Relaxed point defects in CaZnAs2Mg (P3m1)

Each is one defect in a periodic cell, named by the atoms that it adds and removes. Nearby atoms may have rearranged, and its site needn't be the most stable one. Unless it was free, the lattice is the bulk crystal's, which may come from another functional.

One interstitial H atom (As20Ca10HMg10Zn10, charge +1), loosely relaxed in r2SCAN:
51
Lattice="6.3596 -3.6717 7.0536 8.4794 0 -7.0536 4.2397 7.3434 7.0536" pbc="T T T"
Zn 10.594 -1.259 -4.445
Mg 6.324 1.207 -2.629
Mg 10.635 1.209 -2.63
As 10.595 -1.222 -1.784
As 8.477 2.46 -1.807
H 8.474 2.455 -0.234
Ca 8.474 -0.081 0.039
Ca 4.249 -0.007 -0.001
Ca 12.68 0.026 -0.029
Ca 10.671 3.713 0.035
As 8.484 -2.459 1.809
As 12.722 -2.457 1.803
As 2.13 1.218 1.806
As 6.357 1.224 1.787
As 10.589 1.225 1.78
As 14.84 1.214 1.81
As 8.49 4.893 1.784
As 12.742 4.877 1.801
Zn 14.839 -1.244 2.105
Zn 6.351 -1.231 2.616
Zn 10.582 -1.205 2.614
Zn 8.468 2.445 2.602
Zn 12.69 2.425 2.617
Zn 4.251 2.469 2.607
Zn 10.617 6.084 2.608
Mg 8.476 -2.439 4.433
Mg 6.362 1.225 4.42
Mg 10.593 1.239 4.414
Mg 14.837 1.28 4.43
Mg 4.249 4.907 4.424
Mg 8.486 4.9 4.415
Mg 12.723 4.894 4.427
As 6.36 -1.215 5.285
As 10.6 -1.209 5.263
As 4.243 2.462 5.264
As 8.477 2.459 5.26
As 12.71 2.455 5.272
As 16.961 2.456 5.267
As 6.371 6.125 5.261
As 10.604 6.12 5.263
Ca 8.52 0.032 7.02
Ca 6.378 3.676 7.047
Ca 4.253 7.293 7.021
Ca 12.653 0.045 7.092
Ca 10.593 3.679 7.06
Ca 14.836 3.67 7.062
As 10.597 1.238 8.856
As 8.48 4.893 8.853
Zn 8.493 2.448 9.665
Zn 12.73 2.445 9.668
Mg 8.486 4.907 11.484

One interstitial H atom (As20Ca10HMg10Zn10, charge -1), loosely relaxed in r2SCAN:
51
Lattice="6.3596 -3.6717 7.0536 8.4794 0 -7.0536 4.2397 7.3434 7.0536" pbc="T T T"
Zn 10.552 -1.239 -4.429
Mg 6.371 1.216 -2.688
Mg 10.603 1.24 -2.621
As 10.593 -1.226 -1.771
As 8.454 2.448 -1.776
Ca 8.484 -0.003 -0.004
Ca 12.735 0.009 -0.003
Ca 4.238 0.18 0.009
Ca 6.199 3.579 0.027
Ca 10.589 3.669 -0.007
Ca 12.706 7.327 -0.008
H 4.236 2.441 0.584
As 8.466 -2.482 1.742
As 12.704 -2.47 1.738
As 10.617 1.242 1.749
As 6.481 1.146 1.845
As 1.988 1.161 1.844
As 14.862 1.205 1.791
As 8.453 4.866 1.796
As 12.707 4.874 1.798
Zn 4.22 2.43 2.336
Zn 10.581 -1.238 2.518
Zn 6.369 -1.264 2.61
Zn 14.792 -1.243 2.611
Zn 8.509 2.417 2.616
Zn 12.73 2.425 2.584
Zn 10.567 6.091 2.591
Mg 8.456 -2.461 4.372
Mg 6.358 1.226 4.437
Mg 14.82 1.213 4.426
Mg 10.599 1.255 4.373
Mg 4.242 4.883 4.423
Mg 8.466 4.898 4.433
Mg 12.705 4.895 4.431
As 10.59 -1.218 5.051
As 6.369 -1.232 5.277
As 4.243 2.45 5.257
As 8.486 2.449 5.285
As 12.704 2.445 5.262
As 16.942 2.446 5.263
As 6.361 6.133 5.284
As 10.583 6.138 5.259
Ca 10.573 3.693 7.047
Ca 8.634 -0.096 7.073
Ca 14.822 3.645 7.051
Ca 6.358 3.663 7.064
As 10.593 1.356 8.891
As 8.447 4.936 8.851
Zn 8.465 2.488 9.664
Zn 12.725 2.463 9.668
Mg 8.477 4.907 11.481

One interstitial H atom (As38Ca19HMg19Zn19, atomic moments summing to 0.4 μB), relaxed in r2SCAN:
96
Lattice="10.5993 -3.6717 -7.0536 -2.1199 11.0151 -7.0536 12.7191 0 7.0536" pbc="T T T"
Zn 10.595 6.116 -11.519
Mg 8.477 4.902 -9.699
Mg 12.715 4.901 -9.697
Mg 6.354 8.563 -9.712
As 8.479 2.452 -8.86
As 12.721 2.451 -8.857
As 6.364 6.127 -8.856
As 10.595 6.129 -8.859
As 14.835 6.122 -8.855
Ca 8.465 0.008 -7.077
Ca 12.731 0.008 -7.073
Ca 6.357 3.678 -7.061
Ca 10.596 3.686 -7.068
Ca 14.837 3.675 -7.063
Ca 4.239 7.343 -7.061
Ca 12.718 7.346 -7.06
Ca 16.952 7.339 -7.076
Ca 8.476 7.382 -7.031
As 8.471 -2.451 -5.282
As 12.722 -2.448 -5.283
As 6.355 1.228 -5.276
As 10.597 1.231 -5.279
As 14.835 1.225 -5.274
As 4.236 4.89 -5.271
As 8.474 4.906 -5.27
As 12.717 4.888 -5.271
As 16.949 4.901 -5.273
As 21.191 4.9 -5.277
As 6.326 8.549 -5.264
As 10.624 8.549 -5.266
As 2.112 8.573 -5.275
As 14.844 8.571 -5.276
Zn 10.594 -1.225 -4.61
Zn 6.356 -1.217 -4.467
Zn 14.843 -1.217 -4.461
Zn 4.233 2.443 -4.457
Zn 12.724 2.446 -4.452
Zn 8.472 2.453 -4.466
Zn 16.947 2.455 -4.457
Zn 2.123 6.125 -4.457
Zn 10.604 6.113 -4.451
Zn 14.833 6.124 -4.457
Zn 19.072 6.114 -4.461
Zn 4.229 9.786 -4.456
Zn 8.473 9.799 -4.526
Zn 6.348 6.117 -4.447
Mg 12.729 -2.448 -2.659
Mg 10.6 1.236 -2.654
Mg 16.955 -2.445 -2.643
Mg 2.119 1.223 -2.638
Mg 6.366 1.224 -2.643
Mg 14.834 1.224 -2.638
Mg 19.074 1.23 -2.645
Mg 0 4.9 -2.64
Mg 4.241 4.897 -2.641
Mg 8.48 4.897 -2.639
Mg 12.718 4.894 -2.639
Mg 16.959 4.899 -2.641
Mg 6.361 8.569 -2.642
Mg 10.596 8.569 -2.645
Mg 14.845 8.568 -2.645
As 6.37 -1.225 -1.808
As 10.602 -1.223 -1.829
As 14.834 -1.224 -1.803
As 19.072 -1.218 -1.801
As 4.245 2.447 -1.804
As 8.487 2.444 -1.806
As 12.716 2.444 -1.797
As 0.005 2.452 -1.788
As 16.957 2.45 -1.801
As 6.362 6.116 -1.794
As 10.6 6.118 -1.797
As 14.84 6.119 -1.802
As 8.48 9.794 -1.804
As 12.725 9.79 -1.803
H 10.601 -1.218 -0.006
Ca 4.248 -0.004 -0.016
Ca 8.508 -0.013 0.021
Ca 12.69 -0.014 0.023
Ca 16.952 0.002 -0.008
Ca 6.363 3.671 -0.007
Ca 10.596 3.679 -0.003
Ca 14.836 3.67 -0.004
Ca 8.474 7.35 -0.013
Ca 12.718 7.347 -0.012
Ca 10.596 11.003 -0.026
As 6.358 1.221 1.782
As 14.828 1.22 1.786
As 10.596 1.267 1.795
As 8.467 4.908 1.781
As 12.724 4.905 1.784
Zn 14.846 -1.232 2.596
Zn 8.471 2.461 2.598
Zn 12.719 2.46 2.613
Zn 10.596 6.124 2.59
Mg 10.597 1.227 4.417
